Relaxed point defects in SnMnFe2 (P4/mmm)

Each is one defect in a periodic cell, named by the atoms that it adds and removes. Nearby atoms may have rearranged, and its site needn't be the most stable one. Unless it was free, the lattice is the bulk crystal's, which may come from another functional.

One interstitial H atom (Fe16HMn8Sn8, net moment 67.3 μB), relaxed in r2SCAN with the lattice free:
33
Lattice="0 0 -7.9818 -7.6176 0 19.9546 0 7.6176 -19.9546" pbc="T T T"
Sn -0.022 7.611 -23.973
Fe -0.024 5.715 -21.977
Fe -1.919 7.61 -21.977
Sn -0.022 7.611 -19.981
Fe -0.024 5.704 -17.986
Fe -1.93 7.61 -17.986
Sn -0.022 3.807 -15.991
Mn -1.924 5.709 -15.991
Sn -3.826 7.611 -15.991
Sn -0.022 3.807 -12.001
Mn -1.924 5.709 -12
Sn -3.826 7.611 -12.001
Fe -0.008 1.901 -10.005
Fe -1.919 3.809 -10.005
Fe -3.824 5.715 -10.005
Fe -0.068 1.901 -6.014
Fe -1.93 3.809 -6.014
Fe -3.824 5.704 -6.014
Fe -5.733 7.566 -6.014
Mn -1.924 1.901 -4.018
Sn -3.826 3.808 -4.018
Mn -5.733 5.709 -4.018
Fe -3.781 1.901 -2.023
Fe -5.733 3.853 -2.023
Mn -1.924 1.901 -0.027
Sn -3.826 3.808 -0.028
Mn -5.733 5.709 -0.027
Fe -3.841 1.901 1.968
Fe -5.733 3.793 1.968
Mn -5.733 1.901 3.979
H -5.733 1.901 5.959
Mn -5.733 1.901 7.939
Fe -5.733 0.008 9.95
